Relaxed structures: R-3m PdCoO2(0001) on Fm-3m CoSi2(111)

7 cells of PdCoO2(0001) on 4 of CoSi2(111), with [5-4-10] along [10-1]; the film is strained by +0.7% and +0.7% in the plane and −0.1% along its normal. The learned potential PET-MAD placed the film on the substrate, for up to three pairs of terminations. DFT then relaxed up to 6 Å on each side of the interface, with the rest of the substrate held and the rest of the film rigid, and the same atoms of each slab alone.

The strained slab of R-3m PdCoO2(0001) alone (14 Co, 28 O and 14 Pd atoms), relaxed in r2SCAN+rVV10:
56
Lattice="7.5065 0 0 -3.7533 6.5009 0 0 0 23.04" pbc="T T F"
Pd 5.103 0.482 6.644
Pd 0.277 1.41 6.644
Pd 2.958 2.339 6.644
Pd -1.867 3.268 6.644
Pd 0.813 4.197 6.644
Pd 3.494 5.125 6.644
Pd -1.331 6.054 6.644
O 5.098 0.476 8.686
O 0.272 1.405 8.686
O 2.954 2.333 8.686
O -1.872 3.261 8.686
O 0.809 4.19 8.686
O 3.49 5.119 8.686
O -1.336 6.048 8.686
Co 6.707 0.166 9.636
Co 1.881 1.095 9.636
Co 4.562 2.023 9.636
Co -0.264 2.952 9.636
Co 2.417 3.88 9.636
Co -2.408 4.809 9.635
Co 0.273 5.738 9.636
O 3.49 0.785 10.59
O 6.171 1.714 10.59
O 1.345 2.643 10.59
O 4.026 3.571 10.59
O -0.8 4.5 10.59
O 1.881 5.428 10.59
O -2.944 6.357 10.59
Pd 3.489 0.787 12.59
Pd 6.17 1.715 12.59
Pd 1.344 2.644 12.59
Pd 4.025 3.573 12.59
Pd -0.8 4.501 12.59
Pd 1.88 5.43 12.59
Pd -2.945 6.359 12.59
O 3.487 0.789 14.554
O 6.168 1.718 14.554
O 1.342 2.646 14.554
O 4.023 3.575 14.554
O -0.802 4.504 14.554
O 1.879 5.432 14.554
O -2.947 6.361 14.554
Co 5.096 0.481 15.531
Co 0.27 1.409 15.531
Co 2.951 2.338 15.531
Co -1.875 3.267 15.531
Co 0.806 4.196 15.531
Co 3.487 5.124 15.531
Co -1.338 6.053 15.531
O 6.705 0.172 16.388
O 1.879 1.101 16.388
O 4.56 2.029 16.388
O -0.265 2.958 16.388
O 2.415 3.887 16.388
O -2.41 4.816 16.388
O 0.271 5.744 16.388
